Relaxed structures: P63/mcm Ta5N6(10-10) on Ia-3 In2O3(100)

2 cells of Ta5N6(10-10) on 1 of In2O3(100), with [0001] along [001]; the film is strained by −1.9% and −2.4% in the plane and +1.8% along its normal. The learned potential PET-MAD placed the film on the substrate, for up to three pairs of terminations. DFT then relaxed up to 6 Å on each side of the interface, with the rest of the substrate held and the rest of the film rigid, and the same atoms of each slab alone.

The strained slab of P63/mcm Ta5N6(10-10) alone (72 N and 60 Ta atoms), relaxed in r2SCAN+rVV10:
132
Lattice="10.1503 0 0 0 10.1503 0 0 0 26.88" pbc="T T F"
N 6.247 1.556 6.69
N 9.127 3.156 6.722
N 6.247 6.631 6.69
N 9.127 8.232 6.722
Ta 5.006 3.047 6.821
Ta 5.006 8.122 6.821
Ta 7.81 2.324 7.753
Ta 7.81 7.399 7.753
Ta 5.04 0.63 8.136
N 1.246 0.705 8.082
N 6.343 3.915 8.139
N 3.697 4.025 8.149
Ta 10.098 4.13 8.08
Ta 5.04 5.705 8.136
N 1.246 5.78 8.082
N 6.343 8.99 8.139
N 3.697 9.1 8.149
Ta 10.098 9.205 8.08
Ta 2.53 2.23 8.161
Ta 2.53 7.305 8.161
N 8.751 0.638 8.301
N 8.751 5.713 8.301
N 8.8 3.181 9.547
N 8.8 8.256 9.547
N 3.695 1.439 9.639
N 6.324 1.436 9.635
N 1.229 3.103 9.61
Ta 2.425 4.787 9.584
Ta 7.47 4.826 9.618
N 3.694 6.515 9.639
N 6.324 6.511 9.635
N 1.229 8.179 9.611
Ta 2.425 9.862 9.584
Ta 7.47 9.901 9.619
Ta 10.092 1.487 9.735
Ta 5.019 3.117 9.717
Ta 10.092 6.562 9.735
Ta 5.019 8.192 9.717
N 1.254 0.568 11.177
Ta 4.997 0.646 11.185
N 8.741 0.559 11.17
Ta 10.073 3.934 11.173
N 3.675 4.019 11.174
N 6.324 3.987 11.196
N 1.253 5.643 11.177
N 8.741 5.634 11.17
Ta 4.997 5.721 11.185
Ta 10.073 9.009 11.173
N 3.675 9.094 11.174
N 6.324 9.062 11.196
Ta 10.073 1.447 12.641
Ta 4.993 3.128 12.64
Ta 10.073 6.522 12.641
Ta 4.993 8.203 12.64
N 3.678 1.44 12.707
N 6.311 1.444 12.708
N 1.236 3.13 12.704
N 8.756 3.131 12.709
Ta 2.455 4.819 12.678
Ta 7.531 4.82 12.68
N 3.678 6.515 12.707
N 6.311 6.519 12.708
N 1.236 8.205 12.704
N 8.756 8.206 12.709
Ta 2.455 9.894 12.678
Ta 7.531 9.895 12.68
N 1.236 0.595 14.184
Ta 4.994 0.59 14.248
N 8.755 0.591 14.18
Ta 2.457 2.284 14.21
Ta 7.532 2.285 14.211
N 3.676 3.983 14.184
N 6.31 3.981 14.182
N 1.236 5.67 14.184
Ta 4.994 5.665 14.248
N 8.755 5.666 14.18
Ta 2.457 7.359 14.21
Ta 7.532 7.36 14.211
N 3.676 9.058 14.184
N 6.31 9.056 14.182
Ta 10.075 3.983 14.252
Ta 10.075 9.058 14.252
Ta 10.068 1.395 15.699
N 3.668 1.477 15.729
N 6.328 1.477 15.724
N 1.237 3.135 15.688
N 8.751 3.113 15.708
Ta 4.997 3.172 15.727
Ta 10.068 6.47 15.699
N 3.668 6.552 15.729
N 6.328 6.552 15.724
N 1.237 8.21 15.688
Ta 4.997 8.247 15.727
N 8.751 8.188 15.708
Ta 5.011 0.548 17.175
N 1.228 0.59 17.24
N 8.749 0.574 17.232
Ta 2.366 2.262 17.244
Ta 10.1 3.999 17.152
Ta 5.011 5.623 17.175
N 8.749 5.649 17.232
N 1.228 5.665 17.24
Ta 2.366 7.337 17.244
Ta 10.1 9.074 17.152
Ta 7.552 2.325 17.298
N 6.291 3.958 17.349
Ta 7.552 7.4 17.298
N 6.291 9.033 17.349
N 3.697 3.918 17.368
N 3.697 8.993 17.368
N 3.646 1.399 18.631
N 3.646 6.474 18.631
Ta 10.108 1.433 18.731
Ta 7.613 4.897 18.684
Ta 10.108 6.509 18.731
Ta 7.613 9.973 18.684
N 6.351 1.378 18.783
Ta 4.972 2.933 18.793
N 8.756 3.076 18.818
N 1.265 3.176 18.795
N 6.351 6.453 18.783
Ta 4.972 8.008 18.793
N 8.756 8.152 18.818
N 1.265 8.251 18.795
Ta 2.717 4.782 19.133
Ta 2.717 9.857 19.133
Ta 10.069 4.049 20.076
Ta 10.069 9.124 20.076
N 1.139 0.467 20.185
N 4.05 3.959 20.164
N 1.139 5.542 20.185
N 4.05 9.034 20.164

The interface (64 In, 72 N, 96 O and 60 Ta atoms), relaxed in r2SCAN+rVV10:
292
Lattice="10.1503 0 0 0 10.1503 0 0 0 50.4" pbc="T T F"
O 6.409 3.886 7.398
O 8.836 6.259 7.397
In 5.575 2.577 8.606
In 7.619 5.078 8.63
In 9.663 7.572 8.607
In 2.544 0 9.159
O 3.721 1.761 9.3
O 1.368 8.387 9.298
O 8.963 3.626 9.641
O 6.267 6.527 9.638
O 6.556 1.081 9.665
O 8.681 9.07 9.661
O 1.162 1.143 10.145
O 6.185 3.774 10.248
O 9.039 6.376 10.245
O 3.92 9.009 10.15
In 7.704 2.471 10.91
In 7.526 7.684 10.908
In 5.189 0.315 11.012
In 10.041 9.839 11.011
In 2.545 2.448 11.061
In 9.93 4.764 11.093
In 5.3 5.39 11.09
In 2.536 7.704 11.062
O 3.901 3.886 11.925
O 1.177 6.267 11.927
O 9.044 1.218 12.011
O 6.186 8.935 12.012
O 3.561 1.08 12.317
O 1.169 3.529 12.265
O 3.909 6.622 12.265
O 1.516 9.072 12.317
O 8.54 3.906 12.444
O 6.691 6.246 12.443
O 6.309 1.545 12.469
O 8.921 8.608 12.468
In 7.613 0.001 13.228
In 2.538 5.075 13.174
In 4.769 2.532 13.531
In 9.796 2.534 13.548
In 0.306 7.62 13.532
In 5.43 7.617 13.547
In 2.538 0 13.891
In 7.613 5.076 13.921
O 1.201 1.568 14.649
O 6.276 3.507 14.649
O 8.949 6.643 14.649
O 3.874 8.582 14.649
O 8.582 1.111 14.739
O 3.507 3.964 14.739
O 1.568 6.186 14.739
O 6.643 9.04 14.739
O 3.964 1.201 15.106
O 9.04 3.874 15.106
O 6.186 6.276 15.106
O 1.111 8.949 15.106
In 0 0.34 16.076
In 2.538 2.538 16.076
In 7.613 2.538 16.076
In 5.075 4.735 16.076
In 0 5.415 16.076
In 2.538 7.613 16.076
In 7.613 7.613 16.076
In 5.075 9.81 16.076
O 6.186 1.201 17.046
O 1.111 3.874 17.046
O 3.964 6.276 17.046
O 9.04 8.949 17.046
O 1.568 1.111 17.413
O 6.643 3.964 17.413
O 8.582 6.186 17.413
O 3.507 9.04 17.413
O 8.949 1.568 17.503
O 3.874 3.507 17.503
O 1.201 6.643 17.503
O 6.276 8.582 17.503
In 7.613 0 18.273
In 2.538 5.075 18.273
In 0.34 2.538 18.614
In 5.415 2.538 18.614
In 4.735 7.613 18.614
In 9.81 7.613 18.614
In 2.538 0 18.954
In 7.613 5.075 18.954
O 3.874 1.568 19.724
O 8.949 3.507 19.724
O 6.276 6.643 19.724
O 1.201 8.582 19.724
O 6.643 1.111 19.815
O 1.568 3.964 19.815
O 3.507 6.186 19.815
O 8.582 9.04 19.815
O 1.111 1.201 20.182
O 6.186 3.874 20.182
O 9.04 6.276 20.182
O 3.964 8.949 20.182
In 5.075 0.34 21.151
In 2.538 2.538 21.151
In 7.613 2.538 21.151
In 0 4.735 21.151
In 5.075 5.415 21.151
In 2.538 7.613 21.151
In 7.613 7.613 21.151
In 0 9.81 21.151
O 9.04 1.201 22.121
O 3.964 3.874 22.121
O 1.111 6.276 22.121
O 6.186 8.949 22.121
O 3.507 1.111 22.488
O 8.582 3.964 22.488
O 6.643 6.186 22.488
O 1.568 9.04 22.488
O 6.276 1.568 22.578
O 1.201 3.507 22.578
O 3.874 6.643 22.578
O 8.949 8.582 22.578
In 2.508 5.102 23.349
In 7.618 10.13 23.296
In 4.723 2.544 23.667
In 9.847 2.523 23.696
In 0.341 7.626 23.691
In 5.429 7.616 23.67
In 2.549 0.019 24.027
In 7.611 5.059 24.026
O 8.908 6.648 24.732
O 3.894 8.602 24.739
O 8.676 1.015 24.786
O 3.47 3.976 24.831
O 6.637 9.037 24.834
O 6.239 3.524 24.899
O 1.249 1.582 24.968
O 1.536 6.223 25.009
O 3.993 1.212 25.248
O 9.003 3.826 25.237
O 6.184 6.265 25.31
O 1.13 8.979 25.257
In 7.565 2.317 26.023
In 4.939 4.813 26.136
In 7.706 7.717 26.137
In 2.588 7.703 26.171
In 5.11 9.829 26.244
In 0.032 0.333 26.283
In 2.657 2.523 26.297
In 10.028 5.445 26.329
O 6.382 1.06 27.146
O 9.052 8.973 27.168
O 1.338 3.892 27.266
O 3.793 6.288 27.31
O 9.017 1.718 27.422
O 4.109 3.496 27.525
O 3.503 9.081 27.488
O 6.35 8.443 27.568
O 1.463 1.113 28.065
In 7.711 10.096 28.407
In 9.78 3.318 28.474
In 2.818 4.826 28.528
In 4.708 7.764 28.661
O 1.224 6.177 29.112
Ta 1.998 1.014 29.82
O 3.688 1.853 29.815
O 5.391 4.722 29.763
Ta 9.402 8.758 30.834
Ta 4.522 3.278 30.86
N 1.16 9.674 30.898
N 1.132 2.305 31.034
N 2.866 4.655 30.991
N 7.987 4.725 31.012
Ta 6.346 5.89 30.994
Ta 1.331 6.149 30.97
N 6.051 9.829 31.04
N 7.947 7.371 31.053
Ta 7.784 0.788 31.158
N 6.206 2.308 31.156
Ta 9.503 3.481 31.219
N 2.889 7.347 31.219
Ta 4.542 8.598 31.32
N 0.32 7.362 32.444
Ta 0.293 0.92 32.546
Ta 2.076 3.445 32.525
N 0.362 4.734 32.461
N 5.337 4.691 32.495
N 5.429 7.256 32.498
Ta 1.919 8.64 32.502
Ta 7.102 8.633 32.483
N 8.727 2.199 32.562
N 3.732 2.312 32.569
Ta 7.037 3.574 32.558
Ta 3.699 5.964 32.633
Ta 8.829 6.048 32.567
N 8.852 9.74 32.61
N 3.661 9.827 32.584
Ta 5.328 0.981 32.655
Ta 7.984 0.941 34.103
Ta 2.896 0.965 34.075
N 1.168 2.258 34.061
N 6.266 2.261 34.094
N 2.831 4.717 34.091
N 7.931 4.73 34.084
Ta 1.106 6.035 34.08
Ta 6.179 6.02 34.077
N 7.888 7.345 34.065
N 2.818 7.355 34.072
N 1.156 9.799 34.096
N 6.243 9.774 34.103
Ta 2.005 3.497 35.506
Ta 7.082 3.485 35.536
Ta 8.779 6.03 35.547
Ta 2.007 8.566 35.517
Ta 7.074 8.565 35.523
Ta 0.308 0.959 35.556
Ta 5.371 0.956 35.572
N 3.689 2.285 35.624
N 8.771 2.276 35.62
N 0.31 4.706 35.616
N 5.392 4.705 35.623
Ta 3.709 6.028 35.565
N 5.392 7.346 35.618
N 0.31 7.355 35.622
N 3.684 9.787 35.623
N 8.767 9.78 35.629
N 1.161 2.275 37.087
N 6.236 2.275 37.087
Ta 4.537 3.495 37.113
Ta 9.612 3.495 37.113
N 2.848 4.715 37.087
N 7.923 4.715 37.087
N 2.844 7.347 37.083
N 7.919 7.347 37.083
Ta 4.538 8.57 37.113
Ta 9.613 8.57 37.113
N 1.159 9.792 37.085
N 6.234 9.792 37.085
Ta 2.843 0.958 37.151
Ta 7.918 0.958 37.151
Ta 1.161 6.027 37.155
Ta 6.236 6.027 37.155
Ta 0.347 0.957 38.619
Ta 5.422 0.957 38.619
N 3.71 2.284 38.624
N 8.785 2.284 38.624
N 0.294 4.706 38.626
N 5.37 4.706 38.626
Ta 3.658 6.032 38.622
Ta 8.733 6.032 38.622
N 0.294 7.359 38.623
N 5.369 7.359 38.623
N 3.711 9.783 38.626
N 8.786 9.783 38.626
Ta 2.809 0.959 40.074
Ta 7.884 0.959 40.074
Ta 1.194 6.033 40.076
Ta 6.269 6.033 40.076
N 1.131 2.269 40.157
N 6.206 2.269 40.157
Ta 4.537 3.495 40.151
Ta 9.612 3.495 40.151
N 2.873 4.724 40.16
N 7.948 4.724 40.16
N 2.87 7.343 40.157
N 7.945 7.343 40.157
Ta 4.537 8.57 40.152
Ta 9.612 8.57 40.152
N 1.129 9.799 40.158
N 6.204 9.799 40.158
Ta 0.285 0.958 41.692
Ta 5.36 0.958 41.692
N 3.683 2.265 41.692
N 8.758 2.265 41.692
N 0.317 4.728 41.692
N 5.392 4.728 41.692
Ta 3.715 6.032 41.69
Ta 8.79 6.032 41.69
N 0.314 7.34 41.696
N 5.389 7.34 41.696
N 3.683 9.804 41.691
N 8.758 9.804 41.691
Ta 1.996 3.492 41.827
Ta 7.071 3.492 41.827
Ta 2.001 8.568 41.824
Ta 7.076 8.568 41.824
Ta 2.709 0.956 43.062
Ta 7.784 0.956 43.062
N 1.242 2.244 43.105
N 6.317 2.244 43.105
N 2.761 4.75 43.097
N 7.836 4.75 43.097
Ta 1.295 6.031 43.067
Ta 6.37 6.031 43.067
N 2.758 7.318 43.104
N 7.833 7.318 43.104
N 1.243 9.822 43.099
N 6.319 9.822 43.099

The strained slab of P63/mcm Ta5N6(10-10) alone (72 N and 60 Ta atoms), relaxed in r2SCAN+rVV10:
132
Lattice="10.1503 0 0 0 10.1503 0 0 0 25.6" pbc="T T F"
N 5.079 0.284 6.733
N 7.76 0.283 6.73
N 0.004 2.059 6.732
N 2.685 2.059 6.73
N 5.079 5.358 6.731
N 7.761 5.359 6.731
N 0.004 7.134 6.731
N 2.685 7.134 6.732
Ta 3.881 3.709 6.812
Ta 8.957 3.709 6.811
Ta 3.882 8.784 6.812
Ta 8.959 8.785 6.811
Ta 1.344 0.506 6.883
Ta 6.421 1.836 6.883
Ta 1.344 5.581 6.883
Ta 6.418 6.911 6.883
Ta 3.88 1.172 8.225
Ta 8.956 1.172 8.225
Ta 3.882 6.246 8.225
Ta 8.957 6.247 8.225
Ta 1.344 2.909 8.319
N 5.091 2.886 8.313
N 7.748 2.887 8.314
N 0.016 4.531 8.314
N 2.672 4.531 8.314
Ta 6.419 4.509 8.318
Ta 1.344 7.984 8.319
N 5.091 7.962 8.314
N 7.748 7.962 8.313
N 0.016 9.606 8.315
N 2.672 9.606 8.314
Ta 6.419 9.584 8.318
Ta 1.343 0.27 9.842
N 5.101 0.343 9.814
N 7.738 0.343 9.814
N 0.025 2 9.814
N 2.662 1.999 9.815
Ta 6.419 2.072 9.841
Ta 1.343 5.346 9.842
N 5.101 5.418 9.814
N 7.738 5.419 9.814
N 0.025 7.075 9.814
N 2.662 7.074 9.814
Ta 6.419 7.147 9.841
Ta 3.881 1.169 11.268
Ta 8.957 1.17 11.268
Ta 1.344 2.87 11.299
Ta 6.42 4.548 11.299
Ta 3.881 6.244 11.268
Ta 8.957 6.246 11.268
Ta 1.344 7.945 11.299
Ta 6.42 9.623 11.299
N 5.097 2.859 11.363
N 7.741 2.86 11.362
N 0.021 4.557 11.362
N 2.664 4.557 11.365
N 5.097 7.934 11.363
N 7.741 7.935 11.362
N 0.021 9.632 11.363
N 2.664 9.632 11.365
N 5.104 0.328 12.825
N 7.738 0.33 12.827
N 0.028 2.018 12.827
N 2.659 2.013 12.823
N 5.104 5.403 12.825
N 7.738 5.405 12.827
N 0.028 7.093 12.827
N 2.659 7.088 12.823
Ta 1.339 0.331 12.895
Ta 6.421 2.013 12.891
Ta 3.882 3.707 12.854
Ta 8.957 3.706 12.853
Ta 1.339 5.406 12.895
Ta 6.421 7.088 12.891
Ta 3.882 8.782 12.854
Ta 8.957 8.781 12.853
Ta 1.344 2.827 14.362
N 5.095 2.88 14.366
N 7.746 2.879 14.364
N 0.018 4.539 14.366
N 2.671 4.539 14.364
Ta 6.419 4.592 14.359
Ta 1.344 7.902 14.362
N 5.095 7.955 14.366
N 7.746 7.954 14.364
N 0.018 9.614 14.366
N 2.671 9.614 14.364
Ta 6.419 9.667 14.359
Ta 1.345 0.364 15.816
Ta 6.421 1.979 15.815
Ta 1.345 5.439 15.816
Ta 6.421 7.054 15.815
N 5.111 0.299 15.899
N 7.732 0.3 15.897
N 0.036 2.042 15.9
N 2.655 2.039 15.897
Ta 3.882 3.706 15.892
Ta 8.957 3.706 15.891
N 5.111 5.374 15.899
N 7.732 5.375 15.897
N 0.036 7.118 15.9
N 2.655 7.114 15.897
Ta 3.882 8.781 15.892
Ta 8.957 8.782 15.891
Ta 1.345 2.884 17.43
N 5.116 2.852 17.431
N 7.727 2.853 17.432
Ta 6.42 4.53 17.432
N 0.04 4.561 17.433
N 2.652 4.559 17.436
N 5.116 7.927 17.431
N 7.727 7.928 17.432
Ta 1.345 7.96 17.43
N 0.04 9.636 17.433
N 2.652 9.634 17.436
Ta 6.42 9.605 17.432
Ta 3.88 1.17 17.564
Ta 8.954 1.165 17.567
Ta 3.88 6.246 17.564
Ta 8.954 6.24 17.567
N 5.134 0.413 18.84
N 7.706 0.412 18.846
Ta 1.343 0.464 18.807
N 0.062 1.93 18.838
N 2.63 1.927 18.844
Ta 6.418 1.879 18.802
Ta 1.343 5.539 18.807
N 5.134 5.488 18.84
N 7.706 5.487 18.846
N 0.062 7.006 18.838
N 2.63 7.002 18.844
Ta 6.418 6.954 18.802

The interface (64 In, 72 N, 96 O and 60 Ta atoms), relaxed in r2SCAN+rVV10:
292
Lattice="10.1503 0 0 0 10.1503 0 0 0 50.4" pbc="T T F"
O 9.063 6.175 7.483
In 9.81 7.582 8.692
In 8.007 5.124 8.901
In 4.911 7.549 9.01
O 1.586 8.314 9.135
In 2.464 0.05 9.224
O 6.762 7.004 9.244
O 3.758 1.6 9.588
O 9.254 3.575 9.698
O 6.848 0.972 9.782
O 3.711 6.112 9.789
O 8.887 9.05 9.78
O 6.502 4.15 9.972
O 4.015 9.008 10.09
O 1.096 1.173 10.233
O 9.12 6.37 10.362
In 7.719 2.528 10.809
In 5.231 0.528 10.924
In 2.558 7.486 11.037
In 5.186 5.231 11.122
In 7.685 7.775 11.086
In 2.567 2.405 11.154
In 10.044 4.728 11.234
In 10.078 9.917 11.208
O 3.969 3.799 12.026
O 1.167 6.225 12.045
O 6.163 8.992 12.004
O 9.011 1.278 12.097
O 6.661 6.248 12.342
O 1.588 8.976 12.289
O 3.58 1.018 12.405
O 1.238 3.496 12.398
O 6.303 1.668 12.465
O 8.538 3.937 12.468
O 3.912 6.586 12.49
O 8.939 8.676 12.622
In 7.537 0.091 13.268
In 2.576 5.068 13.276
In 4.767 2.494 13.625
In 9.784 2.545 13.623
In 0.34 7.61 13.605
In 5.429 7.638 13.574
In 7.593 5.089 13.941
In 2.547 10.12 13.93
O 1.201 1.568 14.703
O 6.276 3.507 14.703
O 8.949 6.643 14.703
O 3.874 8.582 14.703
O 8.582 1.111 14.794
O 3.507 3.964 14.794
O 1.568 6.186 14.794
O 6.643 9.04 14.794
O 3.964 1.201 15.161
O 9.04 3.874 15.161
O 6.186 6.276 15.161
O 1.111 8.949 15.161
In 0 0.34 16.13
In 2.538 2.538 16.13
In 7.613 2.538 16.13
In 5.075 4.735 16.13
In 0 5.415 16.13
In 2.538 7.613 16.13
In 7.613 7.613 16.13
In 5.075 9.81 16.13
O 6.186 1.201 17.1
O 1.111 3.874 17.1
O 3.964 6.276 17.1
O 9.04 8.949 17.1
O 1.568 1.111 17.467
O 6.643 3.964 17.467
O 8.582 6.186 17.467
O 3.507 9.04 17.467
O 8.949 1.568 17.557
O 3.874 3.507 17.557
O 1.201 6.643 17.557
O 6.276 8.582 17.557
In 7.613 0 18.328
In 2.538 5.075 18.328
In 0.34 2.538 18.668
In 5.415 2.538 18.668
In 4.735 7.613 18.668
In 9.81 7.613 18.668
In 2.538 0 19.008
In 7.613 5.075 19.008
O 3.874 1.568 19.779
O 8.949 3.507 19.779
O 6.276 6.643 19.779
O 1.201 8.582 19.779
O 6.643 1.111 19.869
O 1.568 3.964 19.869
O 3.507 6.186 19.869
O 8.582 9.04 19.869
O 1.111 1.201 20.236
O 6.186 3.874 20.236
O 9.04 6.276 20.236
O 3.964 8.949 20.236
In 5.075 0.34 21.205
In 2.538 2.538 21.205
In 7.613 2.538 21.205
In 0 4.735 21.205
In 5.075 5.415 21.205
In 2.538 7.613 21.205
In 7.613 7.613 21.205
In 0 9.81 21.205
O 9.04 1.201 22.175
O 3.964 3.874 22.175
O 1.111 6.276 22.175
O 6.186 8.949 22.175
O 3.507 1.111 22.542
O 8.582 3.964 22.542
O 6.643 6.186 22.542
O 1.568 9.04 22.542
O 6.276 1.568 22.632
O 1.201 3.507 22.632
O 3.874 6.643 22.632
O 8.949 8.582 22.632
In 7.612 0.021 23.376
In 2.531 5.105 23.364
In 9.837 2.515 23.731
In 4.771 2.555 23.683
In 5.366 7.657 23.736
In 0.331 7.622 23.792
In 7.672 5.177 24.061
In 2.536 10.093 24.108
O 6.304 3.627 24.698
O 3.551 3.997 24.831
O 8.586 1.145 24.909
O 1.565 6.205 24.922
O 6.596 9.101 24.89
O 1.166 1.46 25
O 3.792 8.54 25.016
O 8.942 6.73 25.129
O 9.13 3.965 25.243
O 3.978 1.146 25.256
O 6.211 6.387 25.274
O 1.062 8.913 25.461
In 2.633 2.568 26.039
In 7.624 2.705 26.125
In 5.103 4.842 26.172
In 9.969 0.209 26.347
In 0.116 5.38 26.276
In 7.465 7.762 26.338
In 5.09 9.793 26.315
In 2.474 7.57 26.507
O 6.201 1.348 27.007
O 1.225 3.661 27.132
O 3.877 6.164 27.206
O 6.715 4.175 27.426
O 8.608 9.139 27.45
O 3.904 3.399 27.476
O 8.965 1.767 27.553
O 1.093 6.422 27.765
O 3.244 8.697 28.343
In 2.646 4.973 28.379
In 7.481 0.459 28.469
In 0.435 2.47 28.636
In 5.572 2.841 28.554
O 0.949 0.418 28.66
O 9.729 4.276 29.414
O 7.176 7.602 29.413
Ta 3.349 8.572 30.139
Ta 1.125 0.167 30.595
Ta 0.863 5.292 30.641
N 2.298 1.83 30.749
Ta 8.389 3.421 30.682
Ta 6.005 6.677 30.718
N 9.842 6.895 30.721
Ta 8.428 8.33 30.695
N 7.453 10.081 30.743
N 9.781 1.824 30.78
Ta 3.541 3.428 30.843
N 4.72 5.111 30.792
N 2.352 6.85 30.761
N 4.74 10.003 30.777
Ta 6.166 1.618 30.859
N 7.371 5.141 30.856
Ta 3.521 0.757 32.081
N 9.881 9.397 32.066
Ta 8.565 0.89 32.19
N 9.815 4.238 32.176
N 2.276 4.323 32.178
Ta 8.693 5.951 32.238
Ta 3.51 6.092 32.203
N 4.795 7.613 32.185
N 7.352 7.624 32.217
Ta 1.02 7.746 32.236
N 2.317 9.327 32.219
Ta 0.97 2.62 32.299
N 4.75 2.559 32.251
Ta 6.065 4.233 32.328
Ta 6.066 9.305 32.323
N 7.404 2.613 32.363
Ta 0.995 0.004 33.74
N 2.317 1.723 33.75
Ta 0.987 5.084 33.742
N 7.382 0.048 33.774
N 4.717 0.06 33.762
N 9.844 1.713 33.757
Ta 6.056 1.784 33.799
N 4.736 5.148 33.778
N 7.381 5.15 33.785
N 2.294 6.817 33.766
N 9.819 6.825 33.77
Ta 6.067 6.852 33.776
Ta 3.505 0.897 35.18
Ta 8.603 0.89 35.199
Ta 0.987 2.606 35.24
Ta 3.527 5.966 35.227
Ta 8.596 5.969 35.241
Ta 0.981 7.678 35.23
N 4.732 2.58 35.313
N 7.384 2.578 35.314
N 2.302 4.289 35.3
Ta 6.061 4.268 35.256
N 9.809 4.285 35.298
N 4.736 7.655 35.302
N 7.385 7.659 35.307
Ta 6.059 9.34 35.253
N 2.3 9.358 35.305
N 9.816 9.361 35.295
Ta 0.978 0.057 36.839
N 4.744 0.054 36.769
N 7.377 0.056 36.771
N 2.299 1.739 36.767
Ta 6.06 1.738 36.835
N 9.817 1.743 36.771
Ta 3.522 3.433 36.798
Ta 8.597 3.432 36.798
Ta 0.978 5.132 36.839
N 4.744 5.129 36.769
N 7.377 5.131 36.771
N 2.299 6.814 36.767
Ta 6.06 6.814 36.835
N 9.817 6.819 36.771
Ta 3.522 8.508 36.798
Ta 8.597 8.507 36.798
Ta 0.984 2.553 38.306
N 4.734 2.606 38.31
N 7.386 2.605 38.309
N 2.311 4.265 38.308
Ta 6.059 4.317 38.304
N 9.807 4.265 38.31
Ta 0.984 7.628 38.306
N 4.734 7.681 38.31
N 7.386 7.68 38.309
N 2.311 9.34 38.308
N 9.807 9.34 38.31
Ta 6.059 9.393 38.304
N 4.75 0.025 39.843
N 7.371 0.026 39.842
Ta 0.984 0.089 39.761
Ta 6.06 1.704 39.759
N 2.294 1.765 39.841
N 9.826 1.768 39.844
Ta 3.522 3.432 39.837
Ta 8.597 3.432 39.836
N 4.75 5.1 39.843
N 7.371 5.101 39.842
Ta 0.984 5.165 39.761
N 2.294 6.84 39.841
Ta 6.06 6.78 39.759
N 9.826 6.844 39.844
Ta 3.522 8.507 39.837
Ta 8.597 8.508 39.836
Ta 0.984 2.61 41.374
N 4.755 2.578 41.376
N 7.367 2.579 41.377
N 2.291 4.285 41.381
Ta 6.059 4.256 41.376
N 9.83 4.287 41.377
Ta 0.984 7.685 41.374
N 4.755 7.653 41.376
N 7.367 7.654 41.377
Ta 6.059 9.331 41.376
N 2.291 9.36 41.381
N 9.83 9.362 41.377
Ta 3.52 0.896 41.509
Ta 8.594 0.891 41.511
Ta 3.52 5.971 41.509
Ta 8.594 5.966 41.511
Ta 6.057 1.605 42.747
Ta 6.057 6.68 42.747
N 4.774 0.139 42.784
N 7.345 0.137 42.79
Ta 0.983 0.19 42.752
N 2.269 1.653 42.788
N 9.851 1.656 42.782
N 4.774 5.214 42.784
N 7.345 5.213 42.79
Ta 0.983 5.265 42.752
N 2.269 6.728 42.788
N 9.851 6.731 42.782
